Relaxed structures from a DFT study of interstitial C in a stack of monoclinic ZrO2(010) between TiN(001) electrodes with 5.5 more O per nm²

They can include metastable forms and reference structures, such as a clean host or a free molecule. Learned potentials proposed many of the starting structures, and made any amorphous part.

A periodic cell (CN60O124Ti60Zr56), relaxed in r2SCAN:
301
Lattice="10.6607 0 0 3.6445 10.1684 0 0.5174 -0.2549 30.6042" pbc="T T T"
Ti 5.822 7.714 0.016
N 11.249 2.254 0.126
N 11.949 6.407 0.136
Ti 9.867 6.661 0.062
N 6.107 9.857 0.138
N 8.925 0.428 0.203
N 4.829 1.311 0.171
N 7.204 3.041 0.162
N 3.049 3.903 0.205
N 9.561 4.701 0.246
N 5.404 5.63 0.197
N 7.834 7.253 0.239
N 3.676 8.148 0.203
N 10.214 8.954 0.23
Ti 11.321 2.151 2.143
N 0.357 0.088 2.248
Ti 8.976 0.502 2.206
N 6.869 0.926 2.21
Ti 4.781 1.351 2.185
N 2.728 1.766 2.231
N 9.253 2.592 2.194
Ti 7.187 3.022 2.217
N 5.108 3.465 2.178
Ti 3.031 3.821 2.236
N 11.648 4.294 2.164
Ti 9.571 4.671 2.247
N 7.489 5.146 2.219
N 3.36 6.035 2.186
Ti 11.97 6.423 2.243
N 9.893 6.826 2.208
N 5.754 7.728 2.215
Ti 3.684 8.207 2.213
N 12.274 8.546 2.193
N 8.137 9.395 2.195
Ti 6.057 9.89 2.218
Ti 5.41 5.594 2.268
Ti 7.823 7.259 2.277
Ti 10.208 8.994 2.272
N 8.934 0.505 4.341
N 4.793 1.343 4.349
N 11.325 2.192 4.319
Ti 9.254 2.601 4.328
N 7.188 3.033 4.322
Ti 5.111 3.447 4.338
N 3.044 3.898 4.317
Ti 11.646 4.295 4.294
N 9.573 4.715 4.331
Ti 7.497 5.138 4.333
N 5.428 5.588 4.333
Ti 3.357 6.033 4.304
N 11.955 6.424 4.319
Ti 9.89 6.834 4.322
Ti 5.738 7.725 4.346
Ti 12.277 8.556 4.347
N 10.202 8.964 4.339
Ti 8.134 9.407 4.334
Ti 0.344 0.092 4.415
Ti 6.859 0.925 4.361
Ti 2.732 1.758 4.39
N 7.814 7.272 4.353
N 3.68 8.142 4.358
N 6.06 9.826 4.373
Ti 8.924 0.54 6.449
Ti 7.214 3.027 6.411
Ti 3.025 3.917 6.396
Ti 9.585 4.69 6.41
N 7.508 5.138 6.446
Ti 5.419 5.602 6.393
Ti 11.968 6.41 6.395
Ti 7.805 7.263 6.422
Ti 10.177 8.967 6.41
N 6.851 0.925 6.5
Ti 4.779 1.316 6.516
N 2.723 1.795 6.514
Ti 11.295 2.246 6.46
N 9.252 2.609 6.453
N 5.127 3.462 6.464
N 11.64 4.322 6.458
N 3.358 6.027 6.465
N 9.888 6.826 6.468
N 5.74 7.712 6.544
Ti 3.695 8.115 6.496
N 12.269 8.557 6.481
N 8.123 9.38 6.529
Ti 6.082 9.827 6.466
N 0.34 0.093 6.553
N 11.306 2.249 8.449
N 3.066 3.975 8.419
N 9.56 4.676 8.449
N 5.47 5.539 8.428
N 11.933 6.466 8.411
N 10.218 8.913 8.428
N 4.766 1.43 8.517
N 7.211 3.015 8.513
N 7.859 7.194 8.464
N 8.863 0.564 8.587
Ti 5.196 3.492 8.598
N 3.665 8.121 8.556
Ti 10.849 0.198 8.675
Ti 6.85 0.973 8.677
Ti 2.726 2.083 8.737
Ti 7.525 5.112 8.716
Ti 9.925 6.758 8.691
Ti 12.21 8.513 8.669
N 6.006 9.93 8.735
Ti 5.672 7.441 8.798
Ti 3.228 5.989 8.919
Ti 8.302 9.085 8.854
Ti 11.601 4.379 8.998
Ti 9.292 2.677 9.101
C 6.595 9.967 9.92
O 12.698 5.195 10.369
O 5.101 3.482 10.531
O 10.607 3.549 10.496
O 7.503 5.036 10.525
O 4.247 6.199 10.544
O 10.181 6.189 10.502
O 6.243 7.787 10.482
O 10.575 0.643 10.566
O 6.702 0.809 10.614
O 2.484 2.574 10.567
O 9.044 8.558 10.629
O 12.008 8.583 10.555
O 8.469 2.519 10.945
O 2.423 0.127 11.039
Zr 8.703 0.304 11.492
Zr 3.52 4.447 11.543
Zr 9.125 4.622 11.618
Zr 7.963 9.71 11.821
Zr 11.571 2.072 11.907
Zr 6.38 2.534 11.862
Zr 10.63 7.578 11.959
Zr 5.245 7.235 12.139
O 4.729 1.326 12.601
O 9.108 6.294 12.828
O 9.969 1.103 12.922
O 3.69 6.083 12.926
O 2.306 3.616 13.029
O 12.053 8.88 13.038
O 10.371 3.596 13.1
O 5.019 3.689 13.138
O 7.686 3.728 13.106
O 6.791 8.661 13.113
O 7.384 1.141 13.186
O 4.179 8.616 13.158
O 9.42 8.834 13.186
O 11.664 6.325 13.297
O 1.948 1.143 13.395
O 6.395 6.2 13.406
Zr 3.586 2.302 14.143
Zr 13.324 7.413 14.09
Zr 8.934 2.333 14.181
Zr 8.046 7.335 14.214
Zr 6.244 4.555 14.633
Zr 11.601 4.615 14.557
Zr 5.378 9.634 14.598
Zr 10.758 9.699 14.633
O 3.529 0.548 15.242
O 2.562 5.713 15.345
O 8.766 0.634 15.374
O 7.929 5.668 15.385
O 2.16 3.2 15.676
O 4.8 3.199 15.669
O 7.482 3.179 15.731
O 10.165 3.23 15.662
O 3.928 8.294 15.678
O 6.607 8.278 15.733
O 9.292 8.292 15.687
O 11.938 8.306 15.693
O 0.828 0.597 16.046
O 6.122 0.632 16.022
O 10.606 5.697 16.012
O 5.273 5.681 16.054
Zr 3.558 4.614 16.749
Zr 8.924 4.589 16.792
Zr 8.056 9.677 16.768
Zr 13.395 9.68 16.773
Zr 6.194 2.319 17.225
Zr 11.544 2.318 17.2
Zr 5.337 7.397 17.218
Zr 10.684 7.393 17.205
O 4.46 1.237 17.902
O 9.817 1.247 17.915
O 3.616 6.322 17.919
O 8.969 6.318 17.924
O 2.305 3.703 18.245
O 12.121 8.784 18.25
O 4.971 3.706 18.334
O 7.64 3.703 18.279
O 10.313 3.708 18.326
O 4.122 8.794 18.338
O 6.788 8.788 18.264
O 9.457 8.793 18.327
O 1.805 1.24 18.676
O 7.129 1.236 18.681
O 6.283 6.32 18.686
O 11.617 6.319 18.68
Zr 3.532 2.316 19.375
Zr 8.871 2.309 19.379
Zr 8.015 7.395 19.38
Zr 13.348 7.4 19.383
Zr 6.246 4.596 19.827
Zr 11.575 4.599 19.82
Zr 5.395 9.682 19.826
Zr 10.721 9.678 19.823
O 3.487 0.586 20.516
O 8.811 0.586 20.518
O 2.652 5.667 20.518
O 7.982 5.666 20.52
O 2.142 3.206 20.933
O 4.807 3.199 20.873
O 10.13 3.205 20.865
O 3.958 8.283 20.877
O 6.619 8.285 20.94
O 9.286 8.282 20.871
O 11.951 8.285 20.93
O 7.474 3.209 20.966
O 0.797 0.596 21.273
O 6.153 0.578 21.296
O 5.32 5.662 21.308
O 10.639 5.665 21.297
Zr 3.585 4.588 21.994
Zr 8.91 4.587 22.006
Zr 8.052 9.67 21.991
Zr 13.393 9.681 21.985
Zr 6.197 2.321 22.433
Zr 11.519 2.335 22.422
Zr 5.352 7.39 22.444
Zr 10.673 7.396 22.42
O 4.488 1.216 23.136
O 3.622 6.305 23.145
O 8.94 6.319 23.14
O 9.804 1.225 23.177
O 2.311 3.72 23.487
O 7.661 3.708 23.543
O 10.316 3.717 23.533
O 4.097 8.772 23.524
O 6.772 8.767 23.482
O 9.437 8.777 23.532
O 12.1 8.793 23.464
O 4.986 3.696 23.555
O 1.824 1.231 23.81
O 7.158 1.263 23.885
O 6.268 6.297 23.934
O 11.631 6.311 23.879
Zr 3.525 2.305 24.575
Zr 8.895 2.326 24.638
Zr 7.979 7.363 24.603
Zr 13.312 7.369 24.582
Zr 5.316 9.723 25.013
Zr 10.684 9.71 24.971
Zr 6.279 4.562 25.101
Zr 11.604 4.618 25.075
O 3.341 0.612 25.732
O 7.928 5.715 25.83
O 8.646 0.696 25.878
O 2.624 5.681 25.872
O 3.847 8.298 26.049
O 4.829 3.13 26.083
O 2.188 3.169 26.137
O 10.215 3.277 26.055
O 9.206 8.286 26.09
O 11.893 8.379 26.087
O 6.496 8.34 26.19
O 5.885 0.54 26.341
O 11.251 0.668 26.312
O 7.524 3.237 26.31
O 10.578 5.835 26.411
O 5.205 5.6 26.474
Zr 7.9 9.659 27.2
Zr 13.316 9.669 27.239
Zr 3.607 4.421 27.278
Zr 9.08 4.672 27.275
Zr 5.124 7.337 27.522
Zr 6.211 2.122 27.555
Zr 11.557 2.255 27.632
Zr 10.59 7.64 27.589
O 4.429 1.132 28.385
O 4.201 8.923 28.468
O 10.028 3.311 28.583
O 2.059 3.785 28.634
O 12.251 8.391 28.643
O 2.08 0.807 28.671
O 7.427 0.967 28.696
O 10.207 0.978 28.697
O 5.273 3.514 28.71
O 3.893 5.997 28.668
O 9.14 8.788 28.674
O 7.766 4.835 28.769
O 10.13 6.168 28.818
O 6.569 7.621 28.809
Ti 0.751 -0.113 29.963
Ti 3.346 1.232 30.053
Ti 9.793 2.397 30.26
Ti 7.383 0.769 30.489
Ti 12.291 4.019 30.526
Ti 7.953 4.892 30.528
Ti 5.511 3.354 30.58
Ti 3.88 5.898 30.572
Ti 12.669 8.31 30.558
Ti 8.807 9.014 30.572

A periodic cell (CN60O124Ti60Zr56), relaxed in r2SCAN:
301
Lattice="10.6607 0 0 3.6445 10.1684 0 0.5174 -0.2549 30.6042" pbc="T T T"
Ti 9.883 6.654 0.044
Ti 5.842 7.692 -0.003
N 4.85 1.306 0.135
N 11.266 2.249 0.104
N 7.219 3.032 0.139
N 11.97 6.396 0.128
N 6.122 9.852 0.102
N 8.948 0.405 0.184
N 3.065 3.881 0.182
N 9.581 4.691 0.234
N 5.421 5.622 0.178
N 7.853 7.235 0.215
N 3.695 8.128 0.185
N 10.235 8.94 0.204
Ti 11.335 2.141 2.127
N 8.154 9.381 2.145
Ti 6.073 9.882 2.135
N 0.377 0.074 2.223
Ti 8.977 0.491 2.17
N 6.895 0.913 2.174
Ti 4.812 1.343 2.156
N 2.745 1.755 2.183
N 9.272 2.581 2.171
Ti 7.218 3.014 2.2
N 5.13 3.459 2.157
Ti 3.048 3.82 2.205
N 11.668 4.283 2.151
Ti 9.597 4.667 2.236
N 7.509 5.137 2.203
Ti 5.43 5.574 2.241
N 3.38 6.015 2.171
Ti 11.989 6.407 2.231
N 9.914 6.813 2.193
N 5.774 7.716 2.184
Ti 3.697 8.19 2.197
N 12.294 8.53 2.181
Ti 10.247 8.968 2.239
Ti 7.845 7.242 2.253
N 8.957 0.492 4.333
Ti 6.885 0.91 4.315
N 4.818 1.333 4.303
Ti 2.763 1.739 4.321
N 11.35 2.174 4.301
Ti 9.276 2.584 4.314
N 7.207 3.025 4.304
Ti 5.13 3.452 4.309
N 3.068 3.873 4.313
Ti 11.677 4.268 4.284
N 9.597 4.699 4.32
Ti 7.516 5.131 4.32
N 5.452 5.579 4.324
Ti 3.384 5.997 4.288
N 11.982 6.406 4.311
Ti 9.916 6.821 4.315
N 7.837 7.258 4.34
Ti 5.753 7.712 4.308
N 3.697 8.124 4.341
Ti 12.297 8.554 4.335
N 10.229 8.953 4.324
Ti 8.165 9.389 4.271
N 6.072 9.818 4.32
Ti 0.358 0.078 4.373
N 8.197 9.379 6.293
N 2.748 1.748 6.417
Ti 11.341 2.224 6.436
N 9.276 2.599 6.422
Ti 7.236 3.025 6.39
N 5.149 3.465 6.426
Ti 3.058 3.865 6.436
Ti 9.612 4.667 6.387
N 7.534 5.135 6.438
Ti 5.439 5.618 6.421
Ti 11.998 6.38 6.393
Ti 7.854 7.257 6.411
Ti 10.186 8.961 6.428
N 0.309 0.101 6.476
Ti 8.94 0.532 6.473
N 6.881 0.912 6.468
Ti 4.809 1.294 6.451
N 11.673 4.296 6.452
N 3.386 5.992 6.452
N 9.919 6.803 6.452
N 5.752 7.679 6.454
Ti 3.696 8.09 6.475
N 12.289 8.541 6.483
Ti 6.062 9.808 6.495
N 6.727 9.301 8.314
N 4.869 1.506 8.383
N 3.121 3.858 8.436
N 5.497 5.562 8.416
N 11.986 6.433 8.415
N 11.313 2.268 8.47
N 7.228 3.021 8.521
N 9.593 4.647 8.463
N 7.989 7.117 8.538
N 10.225 8.889 8.465
N 8.843 0.574 8.569
Ti 5.174 3.481 8.574
N 3.621 8.027 8.553
Ti 10.901 0.339 8.707
Ti 6.879 1.021 8.698
Ti 7.504 5.128 8.738
Ti 9.974 6.603 8.659
Ti 12.271 8.451 8.694
C 5.718 10.015 8.683
Ti 5.699 7.663 8.843
Ti 3.316 5.961 8.938
Ti 11.707 4.249 8.975
Ti 9.293 2.718 9.136
Ti 2.939 1.75 9.158
Ti 8.445 8.971 9.217
O 3.837 0.378 10.29
O 2.092 5.139 10.348
O 5.073 3.402 10.539
O 10.636 3.576 10.531
O 10.176 6.227 10.539
O 6.76 0.825 10.607
O 7.476 5.047 10.558
O 4.32 6.125 10.584
O 6.149 8.058 10.556
O 12.016 8.597 10.58
O 10.597 0.691 10.655
O 2.47 2.526 10.754
O 8.937 8.509 10.925
O 8.499 2.543 11.004
Zr 8.739 0.295 11.542
Zr 3.529 4.436 11.597
Zr 9.119 4.659 11.625
Zr 6.396 2.534 11.886
Zr 11.481 2.161 12.012
Zr 10.599 7.592 12.022
Zr 7.835 9.836 12.054
Zr 5.234 7.222 12.156
O 4.895 1.327 12.872
O 9.102 6.286 12.89
O 3.653 6.079 12.951
O 2.171 0.953 13.103
O 10.037 1.091 13.06
O 2.254 3.592 13.109
O 10.322 3.629 13.145
O 4.98 3.723 13.139
O 7.653 3.727 13.141
O 12.038 8.878 13.072
O 7.456 1.128 13.179
O 4.141 8.598 13.159
O 6.721 8.603 13.194
O 11.645 6.323 13.334
O 9.389 8.838 13.306
O 6.388 6.176 13.414
Zr 13.299 7.415 14.113
Zr 3.572 2.317 14.18
Zr 8.902 2.348 14.23
Zr 8.024 7.321 14.265
Zr 11.569 4.643 14.614
Zr 5.329 9.637 14.593
Zr 6.215 4.558 14.655
Zr 10.728 9.716 14.674
O 3.421 0.585 15.298
O 8.701 0.671 15.448
O 2.526 5.729 15.39
O 7.878 5.677 15.445
O 2.131 3.208 15.709
O 4.776 3.21 15.685
O 10.139 3.254 15.699
O 3.893 8.312 15.688
O 11.902 8.324 15.716
O 7.455 3.185 15.756
O 6.555 8.305 15.756
O 9.242 8.292 15.761
O 0.761 0.644 15.988
O 6.048 0.653 16.016
O 10.561 5.725 16.036
O 5.231 5.697 16.059
Zr 3.536 4.622 16.778
Zr 8.899 4.599 16.833
Zr 8.007 9.691 16.79
Zr 13.367 9.692 16.789
Zr 6.173 2.318 17.25
Zr 11.523 2.322 17.223
Zr 5.313 7.402 17.239
Zr 10.652 7.413 17.24
O 4.454 1.238 17.939
O 3.603 6.323 17.949
O 9.821 1.24 17.955
O 8.961 6.315 17.974
O 2.286 3.707 18.27
O 4.954 3.711 18.343
O 7.623 3.703 18.303
O 10.296 3.71 18.345
O 4.101 8.803 18.344
O 6.765 8.79 18.286
O 12.098 8.792 18.269
O 9.427 8.806 18.358
O 1.805 1.229 18.662
O 7.128 1.23 18.676
O 6.272 6.319 18.688
O 11.606 6.322 18.691
Zr 3.513 2.322 19.395
Zr 8.856 2.31 19.401
Zr 7.993 7.404 19.405
Zr 13.326 7.407 19.4
Zr 6.228 4.602 19.843
Zr 11.558 4.607 19.837
Zr 5.374 9.687 19.84
Zr 10.7 9.683 19.842
O 3.454 0.596 20.541
O 8.78 0.597 20.546
O 2.626 5.677 20.541
O 7.95 5.677 20.548
O 2.125 3.211 20.943
O 4.79 3.206 20.882
O 10.113 3.211 20.879
O 3.94 8.29 20.885
O 6.598 8.292 20.949
O 9.267 8.287 20.891
O 11.932 8.291 20.939
O 7.457 3.214 20.974
O 0.768 0.609 21.267
O 6.122 0.592 21.291
O 5.293 5.673 21.307
O 10.613 5.675 21.299
Zr 3.57 4.594 22.005
Zr 8.895 4.592 22.019
Zr 8.034 9.675 22.003
Zr 13.378 9.685 21.997
Zr 6.185 2.325 22.442
Zr 11.507 2.338 22.433
Zr 10.659 7.4 22.432
Zr 5.339 7.391 22.455
O 4.487 1.215 23.151
O 9.803 1.223 23.192
O 3.617 6.306 23.16
O 8.937 6.319 23.156
O 2.301 3.72 23.494
O 7.652 3.709 23.548
O 10.306 3.721 23.536
O 4.085 8.775 23.526
O 6.759 8.77 23.488
O 9.424 8.782 23.535
O 12.088 8.794 23.469
O 4.976 3.7 23.555
O 1.824 1.227 23.802
O 7.158 1.262 23.877
O 6.265 6.294 23.926
O 11.63 6.31 23.874
Zr 3.518 2.304 24.582
Zr 8.888 2.329 24.644
Zr 7.968 7.368 24.61
Zr 13.302 7.374 24.59
Zr 5.307 9.727 25.015
Zr 10.671 9.714 24.972
Zr 6.274 4.563 25.102
Zr 11.6 4.622 25.075
O 3.326 0.614 25.738
O 7.915 5.72 25.834
O 8.631 0.702 25.883
O 2.613 5.686 25.878
O 4.832 3.13 26.079
O 2.188 3.171 26.132
O 10.216 3.279 26.052
O 3.838 8.304 26.051
O 9.196 8.289 26.087
O 11.883 8.386 26.084
O 6.486 8.34 26.18
O 5.868 0.542 26.329
O 11.236 0.676 26.302
O 7.526 3.239 26.303
O 10.564 5.844 26.394
O 5.193 5.607 26.458
Zr 7.887 9.654 27.208
Zr 13.307 9.678 27.24
Zr 3.611 4.419 27.271
Zr 9.081 4.675 27.267
Zr 6.222 2.111 27.548
Zr 5.12 7.338 27.517
Zr 11.559 2.256 27.625
Zr 10.585 7.645 27.585
O 4.433 1.144 28.369
O 4.203 8.927 28.461
O 2.092 0.804 28.649
O 10.03 3.312 28.572
O 2.063 3.786 28.623
O 12.267 8.372 28.628
O 7.448 0.944 28.67
O 10.217 0.982 28.692
O 5.295 3.515 28.695
O 3.901 5.99 28.659
O 9.146 8.789 28.657
O 7.772 4.84 28.758
O 10.146 6.158 28.805
O 6.581 7.623 28.783
Ti 0.774 -0.113 29.949
Ti 3.362 1.249 30.033
Ti 9.806 2.4 30.25
Ti 7.399 0.757 30.469
Ti 12.303 4.007 30.513
Ti 7.973 4.885 30.515
Ti 12.692 8.292 30.535
Ti 5.537 3.334 30.563
Ti 3.898 5.885 30.561
Ti 8.821 9.014 30.575

A periodic cell (CN60O124Ti60Zr56), relaxed in r2SCAN:
301
Lattice="10.6607 0 0 3.6445 10.1684 0 0.5174 -0.2549 30.6042" pbc="T T T"
Ti 5.795 7.685 0.008
N 11.228 2.22 0.12
N 11.921 6.376 0.129
Ti 9.843 6.634 0.064
N 6.082 9.817 0.129
N 8.899 0.399 0.197
N 4.802 1.274 0.166
N 7.178 3.008 0.16
N 3.023 3.863 0.197
N 9.537 4.67 0.241
N 5.377 5.592 0.195
N 7.806 7.221 0.238
N 3.647 8.118 0.199
N 10.187 8.921 0.226
Ti 11.288 2.117 2.14
N 0.325 0.055 2.24
Ti 8.941 0.47 2.201
N 6.842 0.889 2.203
Ti 4.755 1.297 2.184
N 2.697 1.731 2.207
N 9.224 2.557 2.186
Ti 7.16 2.98 2.207
N 5.078 3.43 2.168
Ti 3.001 3.782 2.226
N 11.62 4.257 2.158
Ti 9.544 4.635 2.244
N 7.461 5.108 2.212
N 3.33 5.997 2.174
Ti 11.944 6.387 2.239
N 9.863 6.79 2.201
N 5.723 7.687 2.207
Ti 3.653 8.174 2.208
N 12.243 8.51 2.184
N 8.106 9.359 2.188
Ti 6.027 9.848 2.211
Ti 5.378 5.567 2.26
Ti 7.792 7.235 2.272
Ti 10.178 8.961 2.266
N 8.903 0.47 4.333
N 4.762 1.305 4.332
Ti 2.697 1.725 4.349
N 11.293 2.156 4.316
Ti 9.227 2.571 4.326
N 7.159 2.992 4.316
Ti 5.08 3.398 4.334
N 3.012 3.851 4.314
Ti 11.617 4.254 4.291
N 9.545 4.674 4.329
Ti 7.472 5.084 4.32
N 5.396 5.539 4.305
Ti 3.315 5.98 4.289
N 11.922 6.381 4.312
Ti 9.861 6.787 4.321
N 7.785 7.226 4.329
N 3.642 8.099 4.335
Ti 12.247 8.516 4.344
N 10.173 8.926 4.322
Ti 0.309 0.058 4.411
Ti 6.838 0.893 4.361
Ti 5.698 7.686 4.355
Ti 8.099 9.377 4.358
N 6.022 9.789 4.352
Ti 5.37 5.495 6.345
Ti 8.906 0.52 6.443
Ti 7.19 2.99 6.414
Ti 2.982 3.844 6.404
Ti 9.549 4.642 6.406
N 7.47 5.091 6.443
N 3.317 5.962 6.45
Ti 11.937 6.351 6.386
Ti 7.783 7.179 6.389
Ti 10.181 8.928 6.378
Ti 6.005 9.838 6.424
N 0.296 0.06 6.534
N 6.828 0.892 6.502
Ti 4.747 1.306 6.471
N 2.693 1.73 6.497
Ti 11.282 2.196 6.46
N 9.229 2.575 6.469
N 5.086 3.397 6.462
N 11.609 4.275 6.481
N 9.852 6.788 6.461
N 5.697 7.648 6.482
Ti 3.612 8.066 6.465
N 12.234 8.515 6.48
N 8.09 9.343 6.483
N 3.04 3.883 8.432
N 5.414 5.492 8.397
N 11.898 6.423 8.409
N 10.197 8.884 8.431
N 4.725 1.294 8.544
N 11.306 2.2 8.479
N 7.182 2.989 8.522
N 9.519 4.672 8.472
N 7.767 7.173 8.456
Ti 5.673 7.405 8.451
N 3.607 8.045 8.517
Ti 10.781 0.217 8.637
N 8.856 0.548 8.613
Ti 5.123 3.445 8.563
Ti 9.839 6.739 8.608
Ti 12.179 8.426 8.642
Ti 8.316 9.233 8.579
Ti 6.855 0.958 8.68
Ti 7.455 5.093 8.711
N 5.972 9.84 8.684
Ti 2.716 1.975 8.929
Ti 3.254 5.973 8.918
Ti 11.649 4.367 8.953
Ti 9.285 2.717 9.081
C 5.989 9.517 9.97
O 5.762 8.284 10.329
O 12.739 5.254 10.373
O 8.499 8.905 10.416
O 5.073 3.429 10.526
O 10.642 3.634 10.505
O 10.043 6.372 10.508
O 10.624 0.627 10.614
O 7.434 5.046 10.564
O 4.38 6.148 10.594
O 11.986 8.582 10.581
O 6.741 0.824 10.663
O 2.482 2.643 10.662
O 2.632 0.203 10.871
O 8.518 2.557 10.947
Zr 8.733 0.308 11.488
Zr 3.547 4.464 11.552
Zr 9.119 4.684 11.578
Zr 6.442 2.617 11.818
Zr 11.521 2.16 11.95
Zr 10.774 7.517 12.025
Zr 8.033 9.861 11.991
Zr 5.231 7.221 12.156
O 4.82 1.472 12.687
O 9.183 6.289 12.887
O 10.003 1.131 12.963
O 3.717 6.138 12.97
O 10.375 3.644 13.106
O 2.312 3.671 13.079
O 5.036 3.803 13.133
O 7.713 3.773 13.111
O 6.827 8.668 13.08
O 9.506 8.842 13.105
O 12.136 8.899 13.078
O 7.429 1.173 13.19
O 4.233 8.632 13.177
O 2.038 1.148 13.318
O 11.743 6.332 13.308
O 6.438 6.228 13.389
Zr 3.605 2.384 14.163
Zr 8.945 2.374 14.184
Zr 8.08 7.344 14.211
Zr 13.379 7.463 14.153
Zr 6.263 4.589 14.639
Zr 11.62 4.628 14.593
Zr 5.413 9.693 14.594
Zr 10.807 9.75 14.636
O 3.565 0.585 15.217
O 8.782 0.674 15.4
O 2.569 5.747 15.386
O 7.931 5.714 15.408
O 9.32 8.339 15.649
O 2.179 3.231 15.698
O 4.825 3.241 15.677
O 7.502 3.216 15.734
O 10.188 3.265 15.671
O 3.957 8.339 15.697
O 6.63 8.325 15.721
O 11.967 8.343 15.709
O 0.851 0.644 16.033
O 6.146 0.666 16.019
O 5.283 5.729 16.044
O 10.609 5.741 16.004
Zr 8.941 4.619 16.803
Zr 3.585 4.652 16.776
Zr 8.081 9.708 16.76
Zr 13.418 9.717 16.796
Zr 6.217 2.346 17.232
Zr 11.564 2.348 17.221
Zr 5.367 7.435 17.223
Zr 10.705 7.424 17.214
O 4.475 1.267 17.892
O 9.843 1.276 17.931
O 8.993 6.348 17.929
O 3.652 6.353 17.937
O 2.324 3.73 18.257
O 4.991 3.732 18.336
O 7.659 3.727 18.281
O 10.328 3.74 18.33
O 4.144 8.827 18.342
O 6.812 8.814 18.258
O 9.477 8.822 18.314
O 12.143 8.813 18.258
O 1.826 1.262 18.677
O 7.146 1.259 18.68
O 6.307 6.343 18.679
O 11.64 6.342 18.672
Zr 3.55 2.336 19.383
Zr 8.882 2.335 19.393
Zr 8.03 7.42 19.384
Zr 13.365 7.425 19.395
Zr 6.26 4.623 19.836
Zr 11.589 4.625 19.832
Zr 5.41 9.706 19.838
Zr 10.734 9.702 19.83
O 3.502 0.605 20.517
O 8.819 0.609 20.523
O 2.659 5.691 20.525
O 7.992 5.689 20.523
O 2.153 3.226 20.934
O 4.819 3.219 20.873
O 10.141 3.227 20.867
O 3.971 8.303 20.879
O 6.63 8.305 20.939
O 9.299 8.304 20.865
O 11.961 8.305 20.931
O 7.484 3.23 20.966
O 0.803 0.617 21.27
O 6.161 0.598 21.294
O 5.326 5.684 21.304
O 10.643 5.688 21.294
Zr 3.593 4.602 22.002
Zr 8.918 4.603 22.017
Zr 8.063 9.683 22
Zr 13.401 9.697 21.996
Zr 6.205 2.336 22.439
Zr 11.526 2.351 22.43
Zr 10.681 7.414 22.427
Zr 5.361 7.405 22.451
O 4.494 1.231 23.134
O 3.63 6.318 23.145
O 8.946 6.334 23.143
O 9.81 1.239 23.178
O 2.314 3.731 23.486
O 7.665 3.718 23.542
O 10.318 3.731 23.532
O 4.101 8.785 23.521
O 6.778 8.777 23.483
O 9.441 8.792 23.527
O 12.105 8.803 23.464
O 4.989 3.71 23.551
O 1.825 1.239 23.806
O 7.161 1.272 23.883
O 6.272 6.305 23.933
O 11.632 6.318 23.876
Zr 3.524 2.315 24.578
Zr 8.895 2.334 24.647
Zr 7.978 7.369 24.613
Zr 13.31 7.372 24.587
Zr 5.312 9.731 25.019
Zr 10.684 9.719 24.979
Zr 6.278 4.567 25.108
Zr 11.602 4.626 25.084
O 3.336 0.62 25.724
O 7.924 5.722 25.837
O 8.644 0.697 25.878
O 2.619 5.684 25.87
O 3.842 8.301 26.044
O 4.829 3.129 26.078
O 2.184 3.168 26.135
O 10.213 3.282 26.055
O 9.207 8.298 26.084
O 11.886 8.379 26.086
O 6.49 8.348 26.194
O 5.879 0.552 26.334
O 11.243 0.669 26.309
O 7.522 3.236 26.303
O 10.573 5.84 26.409
O 5.193 5.598 26.465
Zr 7.895 9.677 27.197
Zr 13.308 9.662 27.245
Zr 3.603 4.409 27.287
Zr 9.078 4.67 27.29
Zr 5.108 7.328 27.521
Zr 6.21 2.124 27.562
Zr 11.551 2.245 27.64
Zr 10.579 7.633 27.591
O 4.423 1.136 28.381
O 4.192 8.91 28.465
O 10.013 3.291 28.578
O 2.042 3.777 28.629
O 12.24 8.373 28.637
O 2.075 0.79 28.669
O 7.41 0.943 28.689
O 10.195 0.963 28.698
O 5.252 3.513 28.7
O 3.877 5.985 28.662
O 9.113 8.773 28.666
O 7.748 4.793 28.77
O 10.097 6.153 28.808
O 6.554 7.567 28.807
Ti 0.734 -0.133 29.976
Ti 3.322 1.211 30.068
Ti 9.77 2.365 30.259
Ti 7.357 0.733 30.485
Ti 12.258 3.994 30.527
Ti 7.929 4.858 30.534
Ti 5.482 3.326 30.576
Ti 3.85 5.865 30.576
Ti 12.65 8.28 30.559
Ti 8.774 8.984 30.558
